Relaxed structures from a DFT study of an O vacancy near the interface of SiO2 on Si0.75Ge0.25(001) strained to Si

They can include metastable forms and reference structures, such as a clean host or a free molecule. Learned potentials proposed many of the starting structures, and made any amorphous part.

A reaction's end (Ge20H8O69Si113), relaxed in r2SCAN:
210
Lattice="10.8886 0 0 0 10.8886 0 0.5327 0.1803 30.2467" pbc="T T T"
O 2.789 8.162 0.121
O 8.296 2.672 0.23
Si 4.396 4.078 0.59
Si 1.627 7.067 0.562
Si 3.915 9.282 0.597
Si 1.266 1.252 0.687
Si 7.225 1.515 0.731
Si 9.123 9.074 0.746
Si 9.406 3.751 0.81
Si 7.436 7.345 0.754
Si 2.799 5.381 1.809
Si 5.56 8.175 1.926
Si 2.811 10.896 1.947
Si 5.664 2.734 2.025
Si 8.301 5.492 1.963
Si 0.082 8.17 1.954
Si 10.916 2.585 2.149
Si 8.271 10.821 2.088
Si 4.185 6.743 3.239
Si 4.199 1.374 3.307
Si 1.488 4.044 3.295
Si 1.458 9.524 3.329
Si 6.979 4.113 3.384
Si 9.687 6.775 3.367
Si 6.833 9.521 3.4
Si 9.6 1.256 3.503
Si 2.86 8.145 4.643
Si 2.863 2.735 4.696
Ge 5.518 5.418 4.731
Si 8.285 8.161 4.704
Si 8.3 2.731 4.772
Ge 0.134 5.385 4.75
Ge 0.114 10.798 4.827
Ge 5.495 10.888 4.781
Ge 1.511 1.371 6.144
Ge 1.528 6.81 6.126
Ge 6.934 6.811 6.139
Si 4.145 9.474 6.136
Ge 6.922 1.385 6.172
Si 9.655 4.035 6.174
Si 4.18 4.053 6.15
Si 9.602 9.455 6.184
Si 5.544 2.737 7.549
Si 2.865 5.425 7.541
Si 8.299 5.407 7.522
Si 11 8.134 7.53
Si 5.539 8.171 7.527
Si 2.838 10.852 7.531
Si 8.288 10.865 7.547
Si 11.01 2.704 7.557
Si 4.182 1.36 8.874
Si 9.635 1.35 8.923
Si 1.511 4.049 8.898
Si 6.947 4.063 8.908
Si 4.202 6.809 8.917
Si 9.649 6.771 8.885
Si 1.474 9.495 8.895
Si 6.913 9.514 8.898
Si 8.296 8.145 10.228
Si 2.884 2.721 10.278
Si 8.302 2.729 10.306
Ge 5.575 5.421 10.306
Ge 11.007 5.388 10.281
Si 2.852 8.184 10.287
Ge 10.995 10.844 10.309
Ge 5.525 10.893 10.279
Ge 1.539 1.356 11.695
Ge 6.892 1.397 11.72
Si 4.221 4.047 11.711
Si 9.661 4.051 11.721
Ge 1.519 6.776 11.691
Ge 6.98 6.819 11.715
Si 9.595 9.455 11.661
Si 4.169 9.552 11.701
Si 10.942 8.092 13.027
Si 5.564 8.228 13.025
Si 8.223 10.803 13.01
Si 11.053 2.711 13.067
Si 2.926 5.421 13.091
Si 8.344 5.424 13.118
Si 5.541 2.765 13.187
Si 2.867 10.894 13.158
Si 9.614 1.276 14.257
Si 1.427 9.418 14.337
Si 1.573 4.05 14.437
Si 4.287 6.873 14.406
Si 6.983 4.128 14.525
Si 9.656 6.795 14.528
Si 6.881 9.516 14.474
Si 4.193 1.403 14.601
Si 10.908 10.752 15.599
Si 8.385 2.64 15.707
Si 2.809 8.139 15.725
Ge 11.104 5.405 15.845
Si 8.284 8.211 15.85
Ge 5.805 5.743 15.892
Si 3.051 2.977 15.984
Ge 5.58 10.902 15.969
O 1.082 0.906 16.293
Si 10.073 3.617 17
Si 4.242 4.607 17.134
Si 9.433 9.768 17.119
Si 7.318 1.177 17.187
Si 1.826 6.563 17.162
Si 3.96 9.56 17.15
Si 0.818 2.009 17.451
O 2.326 2.625 17.475
Ge 7 7.162 17.595
O 3.051 5.607 17.695
O 8.388 10.918 17.689
H 3.027 10.476 17.867
O 5.075 4.022 18.409
H 9.615 3.997 18.351
O 10.015 8.978 18.437
O 6.872 2.07 18.484
O 1.121 7.213 18.481
Si 5.375 8.533 18.669
O 0.33 1.182 18.761
Si 6.375 3.449 19.177
Si 10.675 7.722 19.228
O 7.593 4.524 19.308
O 9.631 6.478 19.368
O 5.913 9.908 19.43
Si 8.054 6.072 19.59
O 4.931 7.533 19.914
Si 10.98 1.381 20.343
O 9.396 1.423 20.744
O 0.755 2.789 20.715
O 5.885 3.107 20.66
O 11.142 8.292 20.675
Si 5.659 10.521 20.902
O 4.591 0.832 21
O 0.746 10.962 21.073
O 7.818 6.361 21.192
O 3.292 3.075 21.251
O 7.062 0.225 21.422
Si 4.712 2.382 21.487
O 1.675 5.145 21.482
Si 4.724 7.725 21.517
Si 10.96 9.591 21.618
Si 1.803 3.525 21.694
O 9.351 9.896 21.683
Si 8.604 0.462 21.777
O 3.17 7.411 21.837
O 5.121 9.289 21.843
Si 2.354 6.189 22.519
O 5.64 6.788 22.46
H 8.204 9.022 22.536
Si 7.147 6.157 22.704
H 6.659 9.065 22.869
O 5.194 2.499 23.027
O 6.976 4.537 22.963
O 0.634 9.264 23.087
O 1.387 3.027 23.171
O 7.517 8.73 23.16
O 8.686 1.004 23.282
O 3.415 5.266 23.325
O 1.277 6.766 23.561
Si 6.171 3.474 23.888
H 1.819 3.375 23.958
O 9.773 7.617 24.146
Si 0.435 8.025 24.123
Si 8.341 7.05 24.68
Si 8.047 1.174 24.759
O 7.138 2.514 24.757
O 5.257 4.332 24.913
Si 3.85 5.107 24.864
O 7.176 10.748 25.163
O 2.661 4.206 25.51
O 3.981 6.569 25.515
O 8.695 5.73 25.626
O 0.97 8.453 25.579
O 9.298 1.398 25.757
O 7.787 8.174 25.783
H 2.555 10.416 25.804
O 5.328 8.843 25.955
Si 6.839 9.458 26.11
O 0.714 2.669 26.401
Si 4.433 7.657 26.627
Si 1.921 9.334 26.565
Si 2.001 3.544 26.833
Si 10.104 2.228 26.881
Si 8.922 5.189 27.132
O 9.287 3.597 27.196
O 3.081 8.359 27.187
O 3.117 2.598 27.519
O 5.288 4.122 27.62
O 6.917 10.087 27.623
O 5.272 6.819 27.748
O 1.007 9.977 27.735
O 1.614 4.751 27.826
O 10.157 6.006 27.836
O 5.372 1.402 27.932
O 7.553 5.428 27.963
O 10.286 1.203 28.131
Si 4.57 2.783 28.206
Si 5.976 5.448 28.281
Si 6.151 0.173 28.675
Si 0.529 5.522 28.743
Si 10.967 10.769 28.792
O 9.875 9.739 29.416
O 1.322 6.728 29.481
O 5.083 10.156 29.499
H 7.696 7.287 29.564
O 7.211 0.88 29.669
O 4.416 3.081 29.796
O 10.843 4.462 29.811
O 5.752 5.34 29.894
H 2.331 2.381 29.951
O 0.944 0.321 30.082

A reaction's end (Ge20H8O69Si113), relaxed in HSE06:
210
Lattice="10.8886 0 0 0 10.8886 0 0.5327 0.1803 30.2467" pbc="T T T"
O 2.806 8.165 0.136
O 8.299 2.682 0.25
Si 4.406 4.095 0.609
Si 1.642 7.073 0.57
Si 3.936 9.284 0.598
Si 1.274 1.257 0.701
Si 7.231 1.519 0.731
Si 9.407 3.762 0.824
Si 7.453 7.354 0.78
Si 9.139 9.085 0.759
Si 2.814 5.398 1.825
Si 5.572 8.184 1.939
Si 2.821 10.894 1.947
Si 5.673 2.737 2.028
Si 8.309 5.498 1.984
Si 0.095 8.175 1.959
Si 8.279 10.831 2.092
Si 0.039 2.6 2.153
Si 4.204 1.379 3.307
Si 1.5 4.055 3.301
Si 4.196 6.756 3.25
Si 1.472 9.527 3.331
Si 6.984 4.117 3.391
Si 9.698 6.785 3.374
Si 6.844 9.531 3.404
Si 9.608 1.269 3.502
Si 2.872 8.155 4.649
Si 2.873 2.743 4.695
Ge 5.526 5.425 4.735
Si 8.296 8.172 4.703
Si 8.31 2.74 4.774
Ge 0.145 5.394 4.755
Ge 0.123 10.807 4.822
Ge 5.502 10.898 4.782
Ge 1.518 1.38 6.142
Ge 1.539 6.819 6.13
Ge 6.944 6.821 6.138
Si 4.154 9.484 6.138
Ge 6.931 1.394 6.172
Si 9.663 4.044 6.174
Si 4.186 4.06 6.152
Si 9.611 9.465 6.182
Si 5.551 2.748 7.547
Si 2.874 5.433 7.541
Si 8.309 5.417 7.518
Si 11.007 8.145 7.527
Si 5.547 8.181 7.526
Si 2.847 10.861 7.529
Si 8.298 10.873 7.543
Si 11.017 2.714 7.555
Si 4.19 1.371 8.869
Si 9.641 1.36 8.917
Si 1.518 4.057 8.894
Si 6.955 4.073 8.9
Si 4.21 6.819 8.912
Si 9.656 6.783 8.879
Si 1.482 9.504 8.888
Si 6.923 9.523 8.893
Si 8.305 8.155 10.221
Si 2.892 2.732 10.271
Si 8.307 2.739 10.296
Ge 5.583 5.431 10.296
Ge 11.013 5.401 10.273
Si 2.858 8.195 10.278
Ge 5.534 10.904 10.271
Ge 11.002 10.853 10.299
Ge 1.546 1.364 11.685
Ge 6.899 1.409 11.714
Si 4.228 4.057 11.701
Si 9.665 4.061 11.708
Ge 1.525 6.789 11.684
Ge 6.985 6.831 11.705
Si 9.604 9.464 11.653
Si 4.173 9.563 11.69
Si 11.056 2.721 13.049
Si 10.952 8.108 13.022
Si 5.566 8.239 13.01
Si 8.233 10.812 12.998
Si 2.933 5.431 13.077
Si 8.348 5.432 13.103
Si 2.874 10.902 13.148
Si 5.543 2.776 13.178
Si 9.626 1.286 14.243
Si 1.44 9.432 14.336
Si 1.575 4.057 14.413
Si 4.287 6.887 14.39
Si 6.986 4.14 14.508
Si 9.656 6.806 14.507
Si 6.883 9.528 14.452
Si 4.195 1.411 14.589
Si 10.911 10.761 15.592
Si 8.389 2.648 15.681
Si 2.827 8.155 15.725
Ge 11.109 5.415 15.813
Si 8.278 8.218 15.823
Ge 5.801 5.757 15.869
Si 3.042 2.983 15.961
Ge 5.584 10.906 15.953
O 1.072 0.895 16.324
Si 10.076 3.627 16.967
Si 4.235 4.613 17.104
Si 1.828 6.571 17.139
Si 9.427 9.768 17.093
Si 7.323 1.185 17.161
Si 3.978 9.572 17.163
Si 0.815 2.026 17.452
O 2.32 2.641 17.45
Ge 6.981 7.186 17.559
O 3.047 5.61 17.668
O 8.392 10.925 17.652
H 3.036 10.499 17.847
H 9.611 4.021 18.309
O 6.873 2.082 18.45
O 5.072 4.018 18.369
O 10.013 8.976 18.404
O 1.109 7.212 18.451
Si 5.39 8.559 18.701
O 0.333 1.252 18.79
Si 6.373 3.458 19.138
Si 10.661 7.717 19.195
O 7.588 4.534 19.252
O 9.619 6.472 19.313
Si 8.036 6.087 19.512
O 5.939 9.911 19.478
O 4.962 7.538 19.927
Si 10.956 1.331 20.374
O 5.891 3.139 20.629
O 11.111 8.249 20.656
O 9.373 1.311 20.763
O 0.707 2.722 20.86
O 4.638 0.856 21.008
Si 5.658 10.498 20.962
O 0.728 10.89 21.034
O 7.753 6.413 21.089
O 3.297 3.067 21.214
O 7.059 0.142 21.534
Si 4.735 2.404 21.466
Si 4.738 7.743 21.529
O 1.625 5.066 21.62
Si 10.948 9.534 21.623
Si 8.611 0.349 21.833
Si 1.829 3.438 21.766
O 3.201 7.313 21.81
O 4.997 9.313 21.846
O 9.356 9.803 21.805
H 10.461 5.206 22.273
O 5.721 6.901 22.495
H 9.486 4.083 22.636
Si 2.395 6.145 22.567
Si 7.209 6.207 22.636
O 9.661 5.016 22.772
O 5.2 2.57 23.004
O 6.953 4.621 22.98
O 0.734 9.227 23.049
O 8.738 1.011 23.293
O 1.531 2.894 23.251
O 3.475 5.243 23.359
O 1.352 6.76 23.62
Si 6.174 3.525 23.879
H 1.939 3.294 24.024
Si 0.525 8.048 24.136
O 9.86 7.667 24.191
Si 8.425 7.082 24.647
Si 8.05 1.203 24.736
O 7.174 2.56 24.699
Si 3.874 5.099 24.908
O 5.277 4.324 24.96
O 7.131 10.794 25.096
O 2.675 4.201 25.535
O 8.663 5.799 25.647
O 3.987 6.559 25.56
O 7.782 8.287 25.589
O 1.054 8.521 25.574
O 9.269 1.409 25.775
H 2.633 10.477 25.889
O 5.328 8.843 25.967
Si 6.814 9.51 26.052
O 0.716 2.666 26.411
Si 1.973 9.378 26.601
Si 4.446 7.66 26.653
Si 10.1 2.238 26.879
Si 1.997 3.545 26.851
Si 8.925 5.212 27.132
O 9.299 3.624 27.166
O 3.107 8.373 27.222
O 3.114 2.613 27.549
O 5.293 4.13 27.649
O 6.917 10.134 27.568
O 1.596 4.751 27.833
O 10.162 6.024 27.835
O 5.297 6.826 27.766
O 1.024 9.996 27.755
O 5.361 1.415 27.963
O 7.563 5.428 27.976
O 10.282 1.21 28.126
Si 4.566 2.798 28.234
Si 5.988 5.453 28.301
Si 6.164 0.183 28.668
Si 0.526 5.534 28.751
Si 10.97 10.785 28.8
O 9.888 9.748 29.428
O 1.336 6.723 29.494
O 5.126 10.141 29.502
H 7.717 7.287 29.592
O 7.226 0.886 29.662
O 4.408 3.107 29.818
O 10.824 4.488 29.82
O 5.767 5.348 29.911
H 2.361 2.376 29.971
O 0.931 0.351 30.091

A reaction's end (Ge20H8O69Si113), relaxed in HSE06:
210
Lattice="10.8886 0 0 0 10.8886 0 0.5327 0.1803 30.2467" pbc="T T T"
O 2.849 8.231 0.227
O 8.367 2.769 0.318
Si 4.41 4.177 0.727
Si 1.698 7.141 0.679
Si 3.95 9.363 0.712
Si 1.314 1.29 0.752
Si 7.492 7.42 0.785
Si 9.184 9.155 0.754
Si 7.269 1.66 0.851
Si 9.508 3.803 0.908
Si 2.828 5.457 1.928
Si 2.83 0.06 2.044
Si 8.359 5.563 1.99
Si 0.111 8.246 2.005
Si 5.613 8.227 1.97
Si 5.695 2.83 2.13
Si 8.308 10.885 2.11
Si 0.074 2.596 2.236
Si 4.232 6.813 3.301
Si 4.23 1.433 3.365
Si 1.517 4.08 3.356
Si 7.032 4.204 3.436
Si 9.719 6.839 3.401
Si 1.477 9.575 3.396
Si 6.877 9.576 3.421
Si 9.62 1.286 3.559
Si 2.888 2.778 4.741
Si 2.882 8.19 4.682
Si 8.308 8.209 4.721
Ge 5.521 0.034 4.802
Si 8.32 2.775 4.799
Ge 0.145 5.421 4.774
Ge 5.55 5.477 4.775
Ge 0.123 10.83 4.88
Ge 1.543 6.838 6.138
Ge 1.527 1.41 6.165
Ge 6.937 1.42 6.183
Si 4.203 4.093 6.169
Si 9.67 4.071 6.191
Ge 6.957 6.866 6.16
Si 4.164 9.515 6.153
Si 9.609 9.48 6.21
Si 5.545 2.757 7.548
Si 2.869 5.446 7.543
Si 8.302 5.436 7.517
Si 10.999 8.146 7.529
Si 5.543 8.204 7.533
Si 2.845 10.877 7.532
Si 8.288 10.887 7.547
Si 11.014 2.73 7.561
Si 4.181 1.381 8.864
Si 9.634 1.367 8.902
Si 1.513 4.066 8.888
Si 6.947 4.081 8.877
Si 4.201 6.83 8.896
Si 9.643 6.789 8.874
Si 1.473 9.508 8.865
Si 6.913 9.536 8.892
Ge 10.985 5.389 10.248
Si 2.834 8.189 10.244
Si 8.283 8.153 10.207
Si 2.87 2.726 10.257
Si 8.286 2.736 10.259
Ge 5.56 5.421 10.259
Ge 10.984 10.843 10.266
Ge 5.514 10.903 10.255
Ge 1.494 6.779 11.633
Si 9.589 9.461 11.62
Si 4.14 9.552 11.641
Ge 1.515 1.347 11.65
Ge 6.886 1.409 11.672
Si 9.636 4.04 11.668
Si 4.211 4.052 11.663
Ge 6.956 6.806 11.663
Si 5.511 8.2 12.937
Si 8.22 10.818 12.947
Si 11.002 2.683 13.003
Si 2.877 5.406 13.009
Si 8.306 5.392 13.05
Si 10.922 8.082 12.971
Si 5.52 2.755 13.123
Si 2.832 10.87 13.095
Si 9.589 1.271 14.244
Si 1.524 4.016 14.329
Si 4.199 6.868 14.307
Si 1.398 9.403 14.286
Si 6.849 9.499 14.323
Si 9.622 6.759 14.428
Si 4.16 1.379 14.499
Si 6.954 4.097 14.462
Si 10.867 10.701 15.558
Si 8.341 2.622 15.693
Ge 11.064 5.361 15.729
Ge 5.688 5.701 15.73
Si 2.768 8.127 15.685
Si 8.222 8.183 15.678
Ge 5.547 10.846 15.812
Si 2.982 2.927 15.854
O 1.047 0.756 16.359
Si 10.091 3.563 16.922
Si 4.144 4.554 16.987
Si 9.363 9.673 17.008
Si 7.25 1.064 17.064
Si 1.759 6.514 17.065
Si 3.948 9.576 17.066
Ge 6.844 7.158 17.307
Si 0.807 1.954 17.417
O 2.308 2.572 17.36
O 2.978 5.553 17.582
O 8.335 10.831 17.569
H 3.035 10.526 17.754
O 4.941 3.868 18.223
H 9.808 3.977 18.308
O 9.922 8.862 18.318
O 6.652 1.831 18.368
O 0.997 7.086 18.383
O 7.562 4.271 18.623
Si 5.328 8.537 18.595
O 11.217 1.281 18.804
Si 6.282 3.306 18.91
Si 7.889 5.844 18.972
O 9.443 6.351 19.136
Si 10.527 7.573 19.095
O 5.983 9.809 19.424
O 4.716 7.558 19.763
Si 10.958 1.226 20.388
O 7.151 5.96 20.392
O 5.92 3.167 20.469
O 10.956 8.065 20.577
O 9.37 1.175 20.766
O 4.713 0.854 20.88
Si 5.656 10.438 20.888
O 0.685 10.7 20.911
O 0.744 2.54 21.007
O 3.332 3.033 21.143
Si 4.793 2.404 21.344
Si 4.585 7.724 21.377
Si 10.902 9.366 21.534
O 7.049 10.9 21.548
O 1.645 4.947 21.722
O 4.882 9.284 21.728
Si 8.605 0.218 21.837
Si 1.889 3.331 21.82
O 3.084 7.273 21.776
O 9.311 9.641 21.778
Si 7.047 6.031 21.994
O 5.665 6.854 22.216
H 8.565 7.663 22.191
O 8.395 6.765 22.491
Si 2.364 6.091 22.616
O 6.992 4.623 22.79
O 5.283 2.575 22.875
O 0.724 9.097 22.944
O 8.795 0.832 23.306
O 1.776 2.76 23.322
O 3.548 5.327 23.405
Si 6.259 3.532 23.743
O 1.331 6.701 23.695
H 2.172 3.231 24.059
Si 0.654 8.081 24.197
O 7.285 2.577 24.539
H 7.463 7.406 24.491
O 10.014 7.844 24.61
Si 8.165 1.236 24.73
O 5.406 4.321 24.87
Si 4.037 5.164 24.924
Si 8.64 7.444 25.343
O 7.297 10.866 25.288
O 1.444 8.694 25.448
O 2.841 4.3 25.606
O 4.254 6.608 25.595
O 9.391 1.577 25.717
O 8.829 5.963 25.99
O 5.69 8.833 26.053
H 2.856 10.693 26.065
O 0.794 2.802 26.375
O 8.292 8.635 26.414
Si 7.049 9.678 26.372
Si 2.212 9.498 26.621
Si 4.687 7.722 26.688
Si 10.216 2.311 26.882
Si 2.046 3.689 26.868
O 3.361 8.491 27.209
O 9.421 3.661 27.321
Si 8.997 5.226 27.411
O 3.066 2.742 27.676
O 5.24 4.26 27.728
O 1.581 4.916 27.794
O 1.153 9.963 27.761
O 6.919 10.366 27.816
O 5.452 6.913 27.873
O 10.428 1.209 28.057
O 5.303 1.556 28.053
O 7.592 5.325 28.185
O 10.136 6.071 28.211
Si 4.521 2.934 28.335
Si 6.019 5.506 28.434
Si 6.096 0.387 28.843
Si 11.096 10.797 28.778
Si 0.618 5.571 28.904
O 9.985 9.803 29.429
O 1.447 6.765 29.594
H 7.73 7.363 29.603
O 5.068 10.322 29.644
O 7.151 1.113 29.804
O 4.401 3.217 29.921
O 11.068 4.444 29.968
O 5.761 5.437 30.035
O 1.046 0.39 30.066
H 2.41 2.457 30.084

A reaction's end (Ge20H8O69Si113), relaxed in r2SCAN:
210
Lattice="10.8886 0 0 0 10.8886 0 0.5327 0.1803 30.2467" pbc="T T T"
O 2.799 8.171 0.108
O 8.301 2.68 0.22
Si 1.634 7.079 0.549
Si 4.4 4.086 0.597
Si 3.933 9.287 0.575
Si 1.27 1.266 0.686
Si 7.232 1.519 0.714
Si 9.129 9.083 0.74
Si 9.408 3.762 0.8
Si 7.443 7.354 0.751
Si 2.803 5.394 1.805
Si 2.827 0.017 1.927
Si 0.091 8.18 1.944
Si 5.567 8.185 1.921
Si 5.675 2.738 2.018
Si 8.307 5.5 1.96
Si 10.922 2.604 2.143
Si 8.277 10.831 2.08
Si 4.191 6.754 3.234
Si 4.207 1.382 3.299
Si 1.494 4.058 3.293
Si 1.471 9.536 3.315
Si 6.986 4.12 3.379
Si 9.696 6.786 3.361
Si 6.84 9.532 3.394
Si 9.607 1.268 3.493
Si 2.868 8.157 4.638
Si 2.871 2.745 4.688
Ge 0.141 5.398 4.748
Ge 5.525 5.428 4.724
Si 8.293 8.172 4.696
Si 8.309 2.741 4.768
Ge 0.124 10.81 4.814
Ge 5.502 10.898 4.777
Ge 1.518 1.381 6.137
Si 4.186 4.062 6.145
Ge 1.536 6.822 6.122
Ge 6.942 6.821 6.132
Si 4.153 9.485 6.132
Ge 6.93 1.395 6.168
Si 9.662 4.046 6.171
Si 9.612 9.467 6.176
Si 5.55 2.748 7.545
Si 2.872 5.436 7.537
Si 8.306 5.419 7.518
Si 11.007 8.146 7.526
Si 5.547 8.181 7.523
Si 2.846 10.863 7.527
Si 8.297 10.875 7.541
Si 11.019 2.714 7.553
Si 4.189 1.371 8.872
Si 9.643 1.36 8.919
Si 1.518 4.059 8.896
Si 6.954 4.074 8.903
Si 4.21 6.819 8.913
Si 9.656 6.783 8.882
Si 1.481 9.506 8.891
Si 6.923 9.524 8.895
Si 8.305 8.156 10.228
Si 2.891 2.733 10.278
Si 8.309 2.74 10.301
Ge 5.582 5.431 10.303
Ge 11.013 5.399 10.278
Si 2.86 8.195 10.283
Ge 5.533 10.903 10.275
Ge 11.003 10.854 10.307
Ge 1.546 1.366 11.694
Ge 6.9 1.409 11.717
Si 4.229 4.058 11.712
Si 9.668 4.061 11.717
Ge 1.526 6.788 11.687
Ge 6.986 6.83 11.713
Si 9.605 9.466 11.662
Si 4.177 9.562 11.698
Si 10.955 8.103 13.029
Si 5.571 8.239 13.023
Si 8.232 10.818 13.008
Si 11.058 2.721 13.066
Si 2.93 5.433 13.089
Si 8.35 5.433 13.116
Si 5.549 2.774 13.188
Si 2.876 10.903 13.157
Si 9.623 1.286 14.262
Si 1.441 9.429 14.344
Si 1.577 4.06 14.434
Si 4.289 6.887 14.404
Si 6.99 4.138 14.525
Si 9.664 6.803 14.524
Si 6.889 9.53 14.469
Si 4.201 1.411 14.602
Si 10.916 10.759 15.606
Si 8.391 2.65 15.712
Si 2.826 8.156 15.739
Ge 11.111 5.415 15.845
Si 8.293 8.225 15.84
Ge 5.803 5.754 15.883
Si 3.054 2.985 15.98
Ge 5.588 10.908 15.973
O 1.089 0.908 16.31
Si 10.084 3.624 17.002
Si 4.243 4.616 17.127
Si 9.441 9.772 17.123
Si 7.324 1.182 17.19
Si 1.833 6.575 17.162
Si 3.977 9.573 17.177
Si 0.826 2.017 17.462
O 2.332 2.638 17.475
Ge 6.989 7.187 17.566
O 3.054 5.614 17.694
O 8.397 10.924 17.687
H 3.036 10.5 17.868
O 5.073 4.018 18.398
H 9.633 4.001 18.355
O 10.021 8.985 18.445
O 6.872 2.069 18.488
O 1.125 7.219 18.483
Si 5.397 8.555 18.707
O 0.345 1.207 18.783
Si 6.378 3.456 19.165
Si 10.669 7.714 19.224
O 7.596 4.531 19.269
O 9.628 6.463 19.324
Si 8.039 6.089 19.516
O 5.95 9.91 19.485
O 4.966 7.53 19.932
Si 10.958 1.316 20.367
O 9.371 1.302 20.746
O 5.899 3.144 20.659
O 11.11 8.232 20.696
O 0.706 2.719 20.831
O 4.635 0.857 21.015
Si 5.659 10.5 20.97
O 7.742 6.432 21.089
O 0.729 10.884 21.053
O 3.296 3.07 21.218
O 7.056 0.153 21.548
Si 4.732 2.405 21.483
Si 4.732 7.739 21.535
O 1.619 5.072 21.59
Si 1.818 3.443 21.749
Si 10.947 9.53 21.652
Si 8.612 0.357 21.837
O 3.187 7.326 21.81
O 9.353 9.805 21.83
O 5.003 9.309 21.854
H 10.473 5.223 22.25
O 5.699 6.879 22.505
H 9.495 4.093 22.596
Si 2.386 6.142 22.554
Si 7.199 6.202 22.634
O 9.671 5.026 22.75
O 5.191 2.569 23.027
O 6.969 4.607 22.963
O 0.738 9.227 23.079
O 1.499 2.909 23.236
O 8.746 1.045 23.286
O 3.471 5.234 23.338
O 1.341 6.74 23.618
Si 6.181 3.53 23.884
H 1.919 3.303 24.009
Si 0.517 8.027 24.146
O 9.849 7.653 24.179
Si 8.412 7.07 24.637
Si 8.053 1.208 24.735
O 7.175 2.568 24.721
Si 3.875 5.109 24.891
O 5.296 4.363 24.953
O 7.135 10.787 25.069
O 2.687 4.193 25.52
O 3.962 6.575 25.54
O 8.649 5.778 25.629
O 7.778 8.274 25.59
O 1.038 8.477 25.598
O 9.269 1.392 25.784
O 5.32 8.853 25.948
H 2.607 10.452 25.852
Si 6.813 9.508 26.035
O 0.713 2.671 26.394
Si 4.44 7.667 26.638
Si 1.962 9.365 26.597
Si 2 3.544 26.836
Si 10.101 2.238 26.878
Si 8.917 5.206 27.121
O 9.291 3.619 27.165
O 3.109 8.381 27.23
O 3.107 2.6 27.538
O 5.276 4.133 27.631
O 6.93 10.132 27.55
O 5.298 6.831 27.745
O 1.607 4.761 27.814
O 10.158 6.026 27.812
O 1.025 10.004 27.75
O 5.368 1.413 27.931
O 7.558 5.423 27.971
O 10.291 1.225 28.138
Si 4.564 2.79 28.217
Si 5.98 5.453 28.287
Si 6.168 0.18 28.645
Si 0.525 5.539 28.728
Si 10.969 10.788 28.799
O 9.875 9.75 29.408
O 1.325 6.74 29.468
O 5.121 10.137 29.47
O 7.228 0.883 29.644
H 7.702 7.296 29.561
O 4.417 3.085 29.807
O 10.83 4.482 29.793
H 2.323 2.387 29.936
O 5.754 5.349 29.898
O 0.929 0.335 30.101
